Relaxed structures: P63/mmc Lu(10-10) on Fm-3m LiF(100)

4 cells of Lu(10-10) on 10 of LiF(100), with [0001] along [011]; the film is strained by +2.7% and +0.2% in the plane and −0.9% along its normal. The learned potential PET-MAD placed the film on the substrate, for up to three pairs of terminations. DFT then relaxed up to 6 Å on each side of the interface, with the rest of the substrate held and the rest of the film rigid, and the same atoms of each slab alone.

The interface (F90Li90Lu32), relaxed in r2SCAN+rVV10:
212
Lattice="5.6093 0 0 0 14.0232 0 0 0 43.2" pbc="T T F"
F 1.407 1.402 7.494
F 4.212 1.402 7.494
F 1.407 4.207 7.494
F 4.212 4.207 7.494
F 1.407 7.011 7.494
F 4.212 7.011 7.494
F 1.407 9.816 7.494
F 4.212 9.816 7.494
F 1.407 12.62 7.494
F 4.212 12.62 7.494
Li 0.002 2.803 7.576
Li 2.806 2.803 7.576
Li 0.002 5.607 7.576
Li 2.806 5.607 7.576
Li 0.002 8.412 7.576
Li 2.806 8.412 7.576
Li 0.002 11.217 7.576
Li 2.806 11.217 7.576
Li 0.002 14.021 7.576
Li 2.806 14.021 7.576
F 0.003 -0.001 9.521
F 2.807 -0.001 9.521
Li 1.407 1.404 9.51
Li 4.211 1.404 9.51
F 0.003 2.804 9.521
F 2.807 2.804 9.521
Li 1.407 4.209 9.51
Li 4.211 4.209 9.51
F 0.003 5.609 9.521
F 2.807 5.609 9.521
Li 1.407 7.013 9.51
Li 4.211 7.013 9.51
F 0.003 8.413 9.521
F 2.807 8.413 9.521
Li 1.407 9.818 9.51
Li 4.211 9.818 9.51
F 0.003 11.218 9.521
F 2.807 11.218 9.521
Li 1.407 12.623 9.51
Li 4.211 12.623 9.51
Li 0 0 11.51
Li 2.805 0 11.51
F 1.402 1.402 11.51
F 4.207 1.402 11.51
Li 0 2.805 11.51
Li 2.805 2.805 11.51
F 1.402 4.207 11.51
F 4.207 4.207 11.51
Li 0 5.609 11.51
Li 2.805 5.609 11.51
F 1.402 7.012 11.51
F 4.207 7.012 11.51
Li 0 8.414 11.51
Li 2.805 8.414 11.51
F 1.402 9.816 11.51
F 4.207 9.816 11.51
Li 0 11.219 11.51
Li 2.805 11.219 11.51
F 1.402 12.621 11.51
F 4.207 12.621 11.51
F 0 0 13.493
F 2.805 0 13.493
Li 1.402 1.402 13.493
Li 4.207 1.402 13.493
F 0 2.805 13.493
F 2.805 2.805 13.493
Li 1.402 4.207 13.493
Li 4.207 4.207 13.493
F 0 5.609 13.493
F 2.805 5.609 13.493
Li 1.402 7.012 13.493
Li 4.207 7.012 13.493
F 0 8.414 13.493
F 2.805 8.414 13.493
Li 1.402 9.816 13.493
Li 4.207 9.816 13.493
F 0 11.219 13.493
F 2.805 11.219 13.493
Li 1.402 12.621 13.493
Li 4.207 12.621 13.493
Li 0 0 15.476
Li 2.805 0 15.476
F 1.402 1.402 15.476
F 4.207 1.402 15.476
Li 0 2.805 15.476
Li 2.805 2.805 15.476
F 1.402 4.207 15.476
F 4.207 4.207 15.476
Li 0 5.609 15.476
Li 2.805 5.609 15.476
F 1.402 7.012 15.476
F 4.207 7.012 15.476
Li 0 8.414 15.476
Li 2.805 8.414 15.476
F 1.402 9.816 15.476
F 4.207 9.816 15.476
Li 0 11.219 15.476
Li 2.805 11.219 15.476
F 1.402 12.621 15.476
F 4.207 12.621 15.476
F 0 0 17.459
F 2.805 0 17.459
Li 1.402 1.402 17.459
Li 4.207 1.402 17.459
F 0 2.805 17.459
F 2.805 2.805 17.459
Li 1.402 4.207 17.459
Li 4.207 4.207 17.459
F 0 5.609 17.459
F 2.805 5.609 17.459
Li 1.402 7.012 17.459
Li 4.207 7.012 17.459
F 0 8.414 17.459
F 2.805 8.414 17.459
Li 1.402 9.816 17.459
Li 4.207 9.816 17.459
F 0 11.219 17.459
F 2.805 11.219 17.459
Li 1.402 12.621 17.459
Li 4.207 12.621 17.459
F 1.402 4.194 19.424
F 4.207 4.192 19.448
Li 0.008 5.61 19.436
Li 2.797 5.61 19.437
F 1.403 7.014 19.424
F 4.207 7.015 19.433
Li 0.007 8.419 19.441
Li 2.798 8.419 19.441
F 1.403 9.833 19.427
Li 0.003 -0.001 19.477
Li 2.802 -0.001 19.478
F 1.403 1.398 19.454
F 4.207 1.397 19.484
Li 0.002 2.797 19.457
Li 2.803 2.797 19.457
F 4.207 9.835 19.453
Li 0.001 11.229 19.461
Li 2.804 11.229 19.461
F 1.403 12.627 19.456
F 4.207 12.628 19.486
Li 1.402 1.409 21.436
Li 1.402 4.213 21.371
Li 4.208 4.197 21.417
F 0.032 5.593 21.396
F 2.774 5.593 21.396
Li 1.402 7.012 21.445
Li 4.208 7.016 21.366
F 0.035 8.437 21.406
F 2.772 8.437 21.406
Li 1.403 9.824 21.369
Li 4.208 9.837 21.437
Li 1.403 12.621 21.446
F 0.053 0.004 21.513
F 2.752 0.004 21.513
Li 4.208 1.398 21.485
F 0.053 2.812 21.481
F 2.751 2.812 21.482
F 0.054 11.219 21.488
F 2.752 11.219 21.488
Li 4.208 12.622 21.496
F 4.207 7.012 23.22
F 4.207 1.422 23.335
F 4.207 4.239 23.274
F 4.208 9.785 23.292
F 4.208 12.607 23.346
Li 2.904 5.666 23.401
Li 5.51 5.665 23.404
F 1.403 7.012 23.411
Li 2.893 8.344 23.407
Li 5.522 8.344 23.409
Li 2.94 2.871 23.595
Li 5.472 2.871 23.601
Li 2.947 11.162 23.647
Li 5.469 11.162 23.648
Li 2.953 0.008 23.673
Li 5.461 0.009 23.676
F 1.404 4.432 23.934
F 1.403 1.571 23.961
F 1.404 9.641 23.951
F 1.404 12.56 23.971
Lu 1.405 5.3 26.102
Lu 1.405 9.006 26.13
Lu 1.405 1.805 26.205
Lu 1.405 12.454 26.221
Lu 4.21 7.143 27.177
Lu 4.21 0.144 27.304
Lu 4.21 3.644 27.254
Lu 4.21 10.666 27.292
Lu 1.405 7.147 29.048
Lu 1.405 0.137 29.149
Lu 1.406 3.646 29.089
Lu 1.405 10.654 29.118
Lu 4.211 5.408 30.136
Lu 4.21 8.887 30.142
Lu 4.211 1.908 30.168
Lu 4.21 12.405 30.177
Lu 1.406 1.894 32.172
Lu 1.406 5.399 32.172
Lu 1.406 8.905 32.172
Lu 1.406 12.411 32.172
Lu 4.216 0.141 33.156
Lu 4.216 3.647 33.156
Lu 4.216 7.152 33.156
Lu 4.216 10.658 33.156
Lu 1.41 0.14 35.031
Lu 1.41 3.646 35.031
Lu 1.41 7.151 35.031
Lu 1.41 10.657 35.031
Lu 4.215 1.894 35.979
Lu 4.215 5.4 35.979
Lu 4.215 8.905 35.979
Lu 4.215 12.411 35.979

The strained slab of P63/mmc Lu(10-10) alone (Lu32), relaxed in r2SCAN+rVV10:
32
Lattice="5.6093 0 0 0 14.0232 0 0 0 23.04" pbc="T T F"
Lu 1.41 1.939 6.573
Lu 1.41 5.444 6.573
Lu 1.41 8.95 6.573
Lu 1.41 12.456 6.573
Lu 4.215 0.186 7.599
Lu 4.215 3.691 7.599
Lu 4.215 7.197 7.599
Lu 4.215 10.703 7.599
Lu 1.41 0.186 9.442
Lu 1.41 3.692 9.442
Lu 1.41 7.197 9.442
Lu 1.41 10.703 9.442
Lu 4.215 1.939 10.484
Lu 4.215 5.444 10.484
Lu 4.215 8.95 10.484
Lu 4.215 12.456 10.484
Lu 1.41 1.939 12.505
Lu 1.41 5.444 12.505
Lu 1.41 8.95 12.505
Lu 1.41 12.456 12.505
Lu 4.22 0.185 13.489
Lu 4.22 3.691 13.489
Lu 4.22 7.197 13.489
Lu 4.22 10.703 13.489
Lu 1.413 0.184 15.364
Lu 1.413 3.69 15.364
Lu 1.413 7.196 15.364
Lu 1.413 10.702 15.364
Lu 4.219 1.939 16.312
Lu 4.219 5.444 16.312
Lu 4.219 8.95 16.312
Lu 4.219 12.456 16.312
